Relaxed structures from a DFT study of the reaction N-AlEt2* + N2H4 → N-AlEt(NHNH2)* + C2H6 (co-reactant's ligand exchange; following N-H* + AlEt3 → N-AlEt2* + C2H6; the grafted Al is bonded to one N and one NH2 of the surface) on AlN(10-10), with one NH2 on each top Al and one H on each top N

They can include metastable forms and reference structures, such as a clean host or a free molecule. Learned potentials proposed many of the starting structures, and made any amorphous part.

A slab (Al49C2H43N62), relaxed in r2SCAN+rVV10 with the first 72 atoms held:
156
Lattice="10.556 0 0 -4.6852 8.7729 0 0 0 32.5" pbc="T T F"
H 1.182 0.505 6
H 3.92 1.971 6
H 6.657 3.428 6
H -1.161 4.895 6
H 1.577 6.352 6
H 4.315 7.818 6
H 2.739 0.37 6.476
H 5.476 1.83 6.475
H 8.215 3.294 6.476
H 0.396 4.754 6.476
H 3.135 6.218 6.476
H 5.872 7.679 6.476
N 1.778 0.233 6.77
N 4.515 1.695 6.77
N 7.253 3.156 6.77
N -0.566 4.62 6.77
N 2.173 6.081 6.771
N 4.91 7.544 6.77
H 8.093 1.277 7.665
H 0.274 2.738 7.665
H 3.012 4.201 7.665
H 5.75 5.662 7.665
H -2.068 7.125 7.665
H 0.67 8.586 7.665
Al 1.391 0.721 8.49
Al 4.128 2.183 8.49
Al 6.866 3.645 8.49
Al -0.952 5.107 8.49
Al 1.786 6.569 8.49
Al 4.524 8.031 8.49
N 8.298 0.921 8.608
N 0.48 2.384 8.607
N 3.218 3.846 8.607
N 5.956 5.308 8.607
N -1.863 6.77 8.607
N 0.875 8.232 8.607
N 3.023 0.95 9.423
N 5.761 2.412 9.423
N -2.057 3.875 9.423
N 0.681 5.337 9.423
N 3.418 6.799 9.423
N -4.4 8.261 9.423
Al 6.633 0.752 9.457
Al 9.371 2.214 9.457
Al 1.553 3.676 9.457
Al 4.29 5.138 9.457
Al 7.028 6.6 9.457
Al -0.79 8.062 9.457
Al 0.003 0.001 11.213
N 6.924 0.212 11.232
Al 2.741 1.463 11.213
N -0.894 1.674 11.232
Al 5.479 2.925 11.213
N 1.844 3.136 11.232
Al -2.339 4.387 11.213
N 4.581 4.598 11.232
Al 0.398 5.849 11.213
N -3.237 6.06 11.232
Al 3.136 7.311 11.213
N -0.499 7.522 11.232
Al 5.278 0.001 12.131
N 1.648 0.214 12.116
Al 8.016 1.463 12.131
N 4.386 1.676 12.116
Al 0.198 2.925 12.131
N 7.124 3.138 12.116
Al 2.936 4.387 12.131
N -0.694 4.6 12.116
Al 5.673 5.849 12.131
N 2.043 6.062 12.116
Al -2.145 7.311 12.131
N 4.781 7.524 12.116
Al 1.369 0.732 13.904
N 8.293 0.943 13.918
Al 4.109 2.193 13.902
N 0.476 2.409 13.921
Al 6.846 3.659 13.906
N 3.214 3.869 13.92
Al -0.966 5.122 13.911
N 5.948 5.331 13.921
Al 1.765 6.58 13.913
N -1.866 6.792 13.917
Al 4.496 8.04 13.908
N 0.872 8.254 13.921
Al 6.652 0.727 14.821
N 3.018 0.94 14.797
Al -1.174 2.199 14.813
N 5.755 2.402 14.8
Al 1.567 3.665 14.821
N -2.062 3.873 14.802
Al 4.3 5.123 14.822
N 0.677 5.337 14.824
Al -3.512 6.582 14.816
N 3.405 6.795 14.825
Al -0.773 8.033 14.82
N 6.143 8.252 14.796
Al 10.53 0.027 16.563
N 6.928 0.207 16.619
Al 2.723 1.497 16.562
N 9.645 1.676 16.602
Al 5.457 2.954 16.568
N 1.844 3.154 16.609
Al -2.345 4.422 16.578
N 4.577 4.61 16.611
Al 0.428 5.862 16.629
N -3.226 6.076 16.604
Al 3.096 7.297 16.622
N -0.49 7.511 16.611
N 1.644 0.205 17.381
N 4.394 1.65 17.413
N 7.122 3.139 17.403
N -0.684 4.566 17.435
N 4.79 7.507 17.432
Al 8.007 1.476 17.528
Al 0.211 2.886 17.528
Al 2.942 4.392 17.547
Al 5.701 5.826 17.531
Al -2.139 7.327 17.533
Al 0.591 8.762 17.494
N 2.046 6.065 17.577
H 1.445 0.582 18.317
H 4.155 2.023 18.344
H 6.896 3.511 18.337
H -0.78 4.868 18.413
H 4.658 7.783 18.406
N 0.549 2.36 19.238
N 3.339 3.754 19.226
N 6.091 5.292 19.239
N 8.087 1.215 19.329
N -1.89 7.085 19.308
N 0.913 8.272 19.282
Al 1.791 6.551 19.433
H 6.996 5.652 19.538
H 4.283 3.928 19.554
H 6.215 0.211 19.686
H 1.459 2.362 19.673
H -1.17 6.494 19.713
H 8.493 0.45 19.848
H -0.146 1.929 19.829
H 0.036 8.237 19.803
H 8.034 2.016 19.945
H 2.719 3.926 20.006
H 0.5 4.409 20.002
H 5.444 5.475 19.994
H -2.464 7.493 20.03
N 0.519 5.418 20.143
H 4.244 7.248 20.264
C 3.314 6.856 20.698
H 3.605 5.864 21.069
N 0.144 5.77 21.498
H 2.684 8.745 21.63
H -0.81 5.463 21.668
C 2.935 7.72 21.916
H 0.727 5.272 22.166
H 2.054 7.324 22.423
H 3.743 7.783 22.653

A slab (Al49C2H43N62), relaxed in r2SCAN+rVV10 with the first 72 atoms held:
156
Lattice="10.556 0 0 -4.6852 8.7729 0 0 0 32.5" pbc="T T F"
H 1.182 0.505 6
H 3.92 1.971 6
H 6.657 3.428 6
H -1.161 4.895 6
H 1.577 6.352 6
H 4.315 7.818 6
H 2.739 0.37 6.476
H 5.476 1.83 6.475
H 8.215 3.294 6.476
H 0.396 4.754 6.476
H 3.135 6.218 6.476
H 5.872 7.679 6.476
N 1.778 0.233 6.77
N 4.515 1.695 6.77
N 7.253 3.156 6.77
N -0.566 4.62 6.77
N 2.173 6.081 6.771
N 4.91 7.544 6.77
H 8.093 1.277 7.665
H 0.274 2.738 7.665
H 3.012 4.201 7.665
H 5.75 5.662 7.665
H -2.068 7.125 7.665
H 0.67 8.586 7.665
Al 1.391 0.721 8.49
Al 4.128 2.183 8.49
Al 6.866 3.645 8.49
Al -0.952 5.107 8.49
Al 1.786 6.569 8.49
Al 4.524 8.031 8.49
N 8.298 0.921 8.608
N 0.48 2.384 8.607
N 3.218 3.846 8.607
N 5.956 5.308 8.607
N -1.863 6.77 8.607
N 0.875 8.232 8.607
N 3.023 0.95 9.423
N 5.761 2.412 9.423
N -2.057 3.875 9.423
N 0.681 5.337 9.423
N 3.418 6.799 9.423
N -4.4 8.261 9.423
Al 6.633 0.752 9.457
Al 9.371 2.214 9.457
Al 1.553 3.676 9.457
Al 4.29 5.138 9.457
Al 7.028 6.6 9.457
Al -0.79 8.062 9.457
Al 0.003 0.001 11.213
N 6.924 0.212 11.232
Al 2.741 1.463 11.213
N -0.894 1.674 11.232
Al 5.479 2.925 11.213
N 1.844 3.136 11.232
Al -2.339 4.387 11.213
N 4.581 4.598 11.232
Al 0.398 5.849 11.213
N -3.237 6.06 11.232
Al 3.136 7.311 11.213
N -0.499 7.522 11.232
Al 5.278 0.001 12.131
N 1.648 0.214 12.116
Al 8.016 1.463 12.131
N 4.386 1.676 12.116
Al 0.198 2.925 12.131
N 7.124 3.138 12.116
Al 2.936 4.387 12.131
N -0.694 4.6 12.116
Al 5.673 5.849 12.131
N 2.043 6.062 12.116
Al -2.145 7.311 12.131
N 4.781 7.524 12.116
Al 1.369 0.732 13.904
N 8.293 0.943 13.919
Al 4.109 2.193 13.902
N 0.476 2.408 13.921
Al 6.847 3.658 13.906
N 3.213 3.869 13.92
Al -0.966 5.122 13.911
N 5.949 5.33 13.92
Al 1.765 6.579 13.913
N -1.866 6.792 13.917
Al 4.496 8.04 13.908
N 0.873 8.253 13.921
Al 6.653 0.726 14.821
N 3.019 0.939 14.796
Al -1.174 2.197 14.815
N 5.755 2.401 14.799
Al 1.566 3.663 14.821
N -2.061 3.873 14.801
Al 4.301 5.122 14.821
N 0.678 5.337 14.825
Al -3.512 6.582 14.815
N 3.406 6.794 14.825
Al -0.772 8.033 14.818
N 6.143 8.252 14.796
Al 10.532 0.026 16.563
N 6.93 0.206 16.619
Al 2.724 1.495 16.563
N 9.646 1.675 16.604
Al 5.458 2.951 16.567
N 1.843 3.151 16.608
Al -2.345 4.421 16.577
N 4.578 4.608 16.61
Al 0.429 5.861 16.632
N -3.226 6.074 16.603
Al 3.097 7.296 16.623
N -0.49 7.509 16.608
N 1.646 0.202 17.385
N 4.396 1.646 17.413
N 7.122 3.138 17.4
N -0.684 4.566 17.436
N 4.791 7.506 17.432
Al 8.008 1.476 17.531
Al 0.212 2.886 17.531
Al 2.941 4.39 17.541
Al 5.701 5.823 17.532
Al -2.138 7.323 17.53
Al 0.593 8.758 17.493
N 2.048 6.062 17.579
H 1.442 0.583 18.318
H 4.157 2.016 18.344
H 6.897 3.515 18.334
H -0.788 4.862 18.415
H 4.663 7.785 18.406
N 0.547 2.357 19.24
N 3.33 3.757 19.221
N 6.096 5.286 19.237
N 8.082 1.23 19.336
N -1.894 7.047 19.301
N 0.929 8.262 19.275
Al 1.814 6.535 19.444
H 4.278 3.913 19.545
H 6.994 5.661 19.539
H 6.236 0.201 19.673
H 1.453 2.376 19.684
H -1.142 6.484 19.688
H -0.152 1.942 19.835
H 0.067 8.223 19.818
H 8.512 0.49 19.871
H 8.005 2.042 19.935
H 2.715 3.926 20.006
H 5.446 5.435 19.997
H -2.406 7.513 20.035
H 0.465 4.426 20.1
N 0.534 5.438 20.189
H 4.28 7.201 20.224
C 3.326 6.944 20.703
H 2.998 7.876 21.186
H 3.964 4.976 21.466
N 0.154 5.904 21.505
H -0.834 5.715 21.655
C 3.621 5.946 21.832
H 0.657 5.388 22.222
H 2.727 5.755 22.43
H 4.386 6.312 22.525

A slab (Al49C2H43N62), relaxed in r2SCAN+rVV10 with the first 72 atoms held:
156
Lattice="10.556 0 0 -4.6852 8.7729 0 0 0 32.5" pbc="T T F"
H 1.182 0.505 6
H 3.92 1.971 6
H 6.657 3.428 6
H -1.161 4.895 6
H 1.577 6.352 6
H 4.315 7.818 6
H 2.739 0.37 6.476
H 5.476 1.83 6.475
H 8.215 3.294 6.476
H 0.396 4.754 6.476
H 3.135 6.218 6.476
H 5.872 7.679 6.476
N 1.778 0.233 6.77
N 4.515 1.695 6.77
N 7.253 3.156 6.77
N -0.566 4.62 6.77
N 2.173 6.081 6.771
N 4.91 7.544 6.77
H 8.093 1.277 7.665
H 0.274 2.738 7.665
H 3.012 4.201 7.665
H 5.75 5.662 7.665
H -2.068 7.125 7.665
H 0.67 8.586 7.665
Al 1.391 0.721 8.49
Al 4.128 2.183 8.49
Al 6.866 3.645 8.49
Al -0.952 5.107 8.49
Al 1.786 6.569 8.49
Al 4.524 8.031 8.49
N 8.298 0.921 8.608
N 0.48 2.384 8.607
N 3.218 3.846 8.607
N 5.956 5.308 8.607
N -1.863 6.77 8.607
N 0.875 8.232 8.607
N 3.023 0.95 9.423
N 5.761 2.412 9.423
N -2.057 3.875 9.423
N 0.681 5.337 9.423
N 3.418 6.799 9.423
N -4.4 8.261 9.423
Al 6.633 0.752 9.457
Al 9.371 2.214 9.457
Al 1.553 3.676 9.457
Al 4.29 5.138 9.457
Al 7.028 6.6 9.457
Al -0.79 8.062 9.457
Al 0.003 0.001 11.213
N 6.924 0.212 11.232
Al 2.741 1.463 11.213
N -0.894 1.674 11.232
Al 5.479 2.925 11.213
N 1.844 3.136 11.232
Al -2.339 4.387 11.213
N 4.581 4.598 11.232
Al 0.398 5.849 11.213
N -3.237 6.06 11.232
Al 3.136 7.311 11.213
N -0.499 7.522 11.232
Al 5.278 0.001 12.131
N 1.648 0.214 12.116
Al 8.016 1.463 12.131
N 4.386 1.676 12.116
Al 0.198 2.925 12.131
N 7.124 3.138 12.116
Al 2.936 4.387 12.131
N -0.694 4.6 12.116
Al 5.673 5.849 12.131
N 2.043 6.062 12.116
Al -2.145 7.311 12.131
N 4.781 7.524 12.116
Al 1.369 0.731 13.904
N 8.293 0.943 13.916
Al 4.108 2.193 13.902
N 0.477 2.408 13.92
Al 6.846 3.658 13.905
N 3.214 3.868 13.92
Al -0.965 5.122 13.911
N 5.949 5.331 13.921
Al 1.766 6.579 13.912
N -1.866 6.791 13.917
Al 4.496 8.039 13.909
N 0.872 8.253 13.92
Al 6.654 0.726 14.819
N 3.02 0.939 14.796
Al -1.173 2.197 14.812
N 5.755 2.402 14.798
Al 1.568 3.662 14.822
N -2.061 3.872 14.799
Al 4.302 5.122 14.822
N 0.678 5.336 14.823
Al -3.511 6.581 14.819
N 3.406 6.794 14.825
Al -0.773 8.033 14.82
N 6.143 8.25 14.796
Al 10.535 0.024 16.564
N 6.932 0.206 16.614
Al 2.725 1.493 16.564
N 9.646 1.672 16.597
Al 5.457 2.954 16.566
N 1.846 3.151 16.609
Al -2.344 4.419 16.574
N 4.578 4.61 16.611
Al 0.427 5.859 16.627
N -3.223 6.073 16.608
Al 3.098 7.295 16.623
N -0.489 7.509 16.612
N 1.647 0.201 17.383
N 4.398 1.648 17.411
N 7.122 3.137 17.397
N -0.684 4.561 17.432
N 4.791 7.504 17.434
Al 8.009 1.475 17.526
Al 0.212 2.879 17.526
Al 2.943 4.389 17.55
Al 5.703 5.824 17.534
Al -2.135 7.327 17.54
Al 0.599 8.762 17.488
N 2.044 6.063 17.577
H 1.436 0.59 18.314
H 4.16 2.015 18.345
H 6.898 3.5 18.335
H -0.791 4.859 18.41
H 4.662 7.786 18.407
N 0.571 2.305 19.214
N 3.35 3.763 19.229
N 6.086 5.286 19.241
N 8.074 1.22 19.327
N -1.856 7.124 19.325
N 0.887 8.257 19.279
Al 1.777 6.54 19.431
H 4.302 3.914 19.543
H 7.005 5.581 19.559
H 6.151 0.205 19.718
H 1.465 2.426 19.667
H -1.238 6.412 19.713
H -0.035 8.202 19.724
H 8.551 0.49 19.835
H -0.137 2.049 19.885
H 8.031 2.031 19.931
H 0.473 4.402 19.916
H 2.743 3.944 20.019
H 5.446 5.465 20.003
H -2.56 7.385 20.001
N 0.517 5.39 20.145
H 4.214 7.208 20.269
C 3.277 6.858 20.725
H 3.549 5.874 21.134
H 7.371 0.025 21.577
N 0.191 5.479 21.557
H -0.417 6.282 21.696
C 2.942 7.788 21.906
H 1.032 5.673 22.094
H 2.083 7.43 22.478
H 3.773 7.884 22.612

A slab (Al49C2H43N62), relaxed in r2SCAN+rVV10 with the first 72 atoms held:
156
Lattice="10.556 0 0 -4.6852 8.7729 0 0 0 32.5" pbc="T T F"
H 1.182 0.505 6
H 3.92 1.971 6
H 6.657 3.428 6
H -1.161 4.895 6
H 1.577 6.352 6
H 4.315 7.818 6
H 2.739 0.37 6.476
H 5.476 1.83 6.475
H 8.215 3.294 6.476
H 0.396 4.754 6.476
H 3.135 6.218 6.476
H 5.872 7.679 6.476
N 1.778 0.233 6.77
N 4.515 1.695 6.77
N 7.253 3.156 6.77
N -0.566 4.62 6.77
N 2.173 6.081 6.771
N 4.91 7.544 6.77
H 8.093 1.277 7.665
H 0.274 2.738 7.665
H 3.012 4.201 7.665
H 5.75 5.662 7.665
H -2.068 7.125 7.665
H 0.67 8.586 7.665
Al 1.391 0.721 8.49
Al 4.128 2.183 8.49
Al 6.866 3.645 8.49
Al -0.952 5.107 8.49
Al 1.786 6.569 8.49
Al 4.524 8.031 8.49
N 8.298 0.921 8.608
N 0.48 2.384 8.607
N 3.218 3.846 8.607
N 5.956 5.308 8.607
N -1.863 6.77 8.607
N 0.875 8.232 8.607
N 3.023 0.95 9.423
N 5.761 2.412 9.423
N -2.057 3.875 9.423
N 0.681 5.337 9.423
N 3.418 6.799 9.423
N -4.4 8.261 9.423
Al 6.633 0.752 9.457
Al 9.371 2.214 9.457
Al 1.553 3.676 9.457
Al 4.29 5.138 9.457
Al 7.028 6.6 9.457
Al -0.79 8.062 9.457
Al 0.003 0.001 11.213
N 6.924 0.212 11.232
Al 2.741 1.463 11.213
N -0.894 1.674 11.232
Al 5.479 2.925 11.213
N 1.844 3.136 11.232
Al -2.339 4.387 11.213
N 4.581 4.598 11.232
Al 0.398 5.849 11.213
N -3.237 6.06 11.232
Al 3.136 7.311 11.213
N -0.499 7.522 11.232
Al 5.278 0.001 12.131
N 1.648 0.214 12.116
Al 8.016 1.463 12.131
N 4.386 1.676 12.116
Al 0.198 2.925 12.131
N 7.124 3.138 12.116
Al 2.936 4.387 12.131
N -0.694 4.6 12.116
Al 5.673 5.849 12.131
N 2.043 6.062 12.116
Al -2.145 7.311 12.131
N 4.781 7.524 12.116
Al 1.369 0.731 13.903
N 8.293 0.943 13.917
Al 4.109 2.193 13.902
N 0.477 2.408 13.921
Al 6.847 3.657 13.905
N 3.214 3.868 13.92
Al -0.965 5.122 13.911
N 5.949 5.33 13.92
Al 1.766 6.579 13.912
N -1.866 6.791 13.917
Al 4.496 8.039 13.908
N 0.873 8.253 13.92
Al 6.653 0.726 14.821
N 3.019 0.939 14.796
Al -1.174 2.197 14.814
N 5.755 2.401 14.799
Al 1.567 3.663 14.821
N -2.061 3.872 14.801
Al 4.302 5.121 14.822
N 0.678 5.336 14.824
Al -3.511 6.581 14.817
N 3.406 6.794 14.825
Al -0.772 8.033 14.819
N 6.143 8.251 14.795
Al 10.533 0.024 16.562
N 6.93 0.205 16.618
Al 2.725 1.494 16.562
N 9.646 1.674 16.601
Al 5.458 2.952 16.567
N 1.845 3.151 16.609
Al -2.344 4.42 16.577
N 4.578 4.608 16.61
Al 0.428 5.86 16.629
N -3.224 6.073 16.604
Al 3.098 7.294 16.622
N -0.489 7.509 16.61
N 1.646 0.202 17.38
N 4.396 1.648 17.411
N 7.123 3.137 17.4
N -0.683 4.564 17.434
N 4.791 7.504 17.431
Al 8.008 1.474 17.528
Al 0.213 2.883 17.528
Al 2.943 4.389 17.547
Al 5.703 5.823 17.531
Al -2.137 7.325 17.534
Al 0.593 8.761 17.492
N 2.047 6.063 17.577
H 1.443 0.583 18.314
H 4.157 2.018 18.344
H 6.898 3.508 18.336
H -0.782 4.866 18.412
H 4.66 7.781 18.405
N 0.556 2.344 19.232
N 3.345 3.75 19.225
N 6.093 5.287 19.239
N 8.086 1.217 19.33
N -1.89 7.087 19.31
N 0.907 8.267 19.282
Al 1.791 6.549 19.432
H 4.292 3.92 19.546
H 6.996 5.649 19.54
H 6.2 0.206 19.697
H 1.464 2.369 19.674
H -1.18 6.49 19.723
H -0.142 1.941 19.839
H 0.023 8.222 19.79
H 8.5 0.46 19.852
H 8.023 2.02 19.942
H 2.732 3.93 20.01
H 0.508 4.401 19.995
H 5.444 5.469 19.993
H -2.472 7.496 20.026
N 0.521 5.41 20.141
H 4.243 7.253 20.264
C 3.315 6.857 20.698
H 3.61 5.866 21.069
N 0.155 5.75 21.501
H 2.674 8.743 21.63
H -0.795 5.433 21.677
C 2.933 7.72 21.916
H 0.748 5.253 22.161
H 2.056 7.318 22.425
H 3.743 7.789 22.649

A slab (Al49C2H43N62), relaxed in r2SCAN+rVV10 with the first 72 atoms held:
156
Lattice="10.556 0 0 -4.6852 8.7729 0 0 0 32.5" pbc="T T F"
H 1.182 0.505 6
H 3.92 1.971 6
H 6.657 3.428 6
H -1.161 4.895 6
H 1.577 6.352 6
H 4.315 7.818 6
H 2.739 0.37 6.476
H 5.476 1.83 6.475
H 8.215 3.294 6.476
H 0.396 4.754 6.476
H 3.135 6.218 6.476
H 5.872 7.679 6.476
N 1.778 0.233 6.77
N 4.515 1.695 6.77
N 7.253 3.156 6.77
N -0.566 4.62 6.77
N 2.173 6.081 6.771
N 4.91 7.544 6.77
H 8.093 1.277 7.665
H 0.274 2.738 7.665
H 3.012 4.201 7.665
H 5.75 5.662 7.665
H -2.068 7.125 7.665
H 0.67 8.586 7.665
Al 1.391 0.721 8.49
Al 4.128 2.183 8.49
Al 6.866 3.645 8.49
Al -0.952 5.107 8.49
Al 1.786 6.569 8.49
Al 4.524 8.031 8.49
N 8.298 0.921 8.608
N 0.48 2.384 8.607
N 3.218 3.846 8.607
N 5.956 5.308 8.607
N -1.863 6.77 8.607
N 0.875 8.232 8.607
N 3.023 0.95 9.423
N 5.761 2.412 9.423
N -2.057 3.875 9.423
N 0.681 5.337 9.423
N 3.418 6.799 9.423
N -4.4 8.261 9.423
Al 6.633 0.752 9.457
Al 9.371 2.214 9.457
Al 1.553 3.676 9.457
Al 4.29 5.138 9.457
Al 7.028 6.6 9.457
Al -0.79 8.062 9.457
Al 0.003 0.001 11.213
N 6.924 0.212 11.232
Al 2.741 1.463 11.213
N -0.894 1.674 11.232
Al 5.479 2.925 11.213
N 1.844 3.136 11.232
Al -2.339 4.387 11.213
N 4.581 4.598 11.232
Al 0.398 5.849 11.213
N -3.237 6.06 11.232
Al 3.136 7.311 11.213
N -0.499 7.522 11.232
Al 5.278 0.001 12.131
N 1.648 0.214 12.116
Al 8.016 1.463 12.131
N 4.386 1.676 12.116
Al 0.198 2.925 12.131
N 7.124 3.138 12.116
Al 2.936 4.387 12.131
N -0.694 4.6 12.116
Al 5.673 5.849 12.131
N 2.043 6.062 12.116
Al -2.145 7.311 12.131
N 4.781 7.524 12.116
Al 1.375 0.734 13.906
N 8.299 0.948 13.917
Al 4.106 2.195 13.906
N 0.481 2.407 13.92
Al 6.841 3.656 13.908
N 3.214 3.868 13.922
Al -0.973 5.12 13.905
N 5.951 5.329 13.924
Al 1.767 6.571 13.912
N -1.873 6.791 13.918
Al 4.503 8.042 13.904
N 0.871 8.25 13.919
Al 6.653 0.726 14.806
N 3.021 0.942 14.811
Al -1.164 2.201 14.807
N 5.754 2.399 14.811
Al 1.569 3.665 14.831
N -2.067 3.869 14.81
Al 4.299 5.122 14.828
N 0.658 5.325 14.797
Al -3.513 6.58 14.821
N 3.421 6.8 14.794
Al -0.776 8.033 14.815
N -4.405 8.255 14.804
Al -0.01 0.025 16.57
N 6.939 0.214 16.599
Al 2.731 1.494 16.586
N -0.89 1.683 16.603
Al 5.453 2.944 16.585
N 1.851 3.139 16.619
Al -2.354 4.419 16.579
N 4.588 4.594 16.618
Al 0.446 5.867 16.606
N -3.23 6.072 16.625
Al 3.084 7.272 16.599
N -0.506 7.513 16.603
N 1.651 0.203 17.427
N 4.409 1.625 17.447
N 7.13 3.12 17.427
N -0.694 4.579 17.436
N 2.04 6.057 17.433
N 4.784 7.513 17.416
Al 8.023 1.461 17.463
Al 0.224 2.907 17.533
Al 5.679 5.828 17.523
Al -2.131 7.318 17.538
Al 0.618 8.731 17.473
Al 2.911 4.454 17.561
H 1.428 0.582 18.358
H 4.223 1.942 18.404
H 6.925 3.466 18.373
H -0.81 4.861 18.41
H 4.625 7.739 18.398
H 1.391 7.236 19.023
N 0.986 8.163 19.25
N 8.258 1.114 19.318
N 0.538 2.362 19.258
N 3.247 3.855 19.281
N 5.991 5.398 19.288
N -1.855 7.118 19.349
H 9.2 0.784 19.523
H 1.468 2.638 19.577
H 4.199 3.674 19.579
H 0.061 7.946 19.648
H 6.733 5.959 19.695
H 8.209 2.031 19.802
H -1.584 6.281 19.847
H 5.186 5.466 19.901
H -0.103 2.548 20.019
H 2.803 4.374 20.03
H -2.42 7.672 19.982
Al 6.858 0.326 20.4
H 6.609 3.856 20.586
N 6.045 1.92 20.795
H 5.029 7.728 20.812
N 6.953 3.012 21.051
H 5.133 2.08 21.207
H 2.74 6.824 21.409
C 3.021 7.849 21.687
C 4.553 7.935 21.778
H 7.033 3.199 22.047
H 9.573 0.158 22.083
H 4.982 7.22 22.487
H 2.597 7.992 22.689
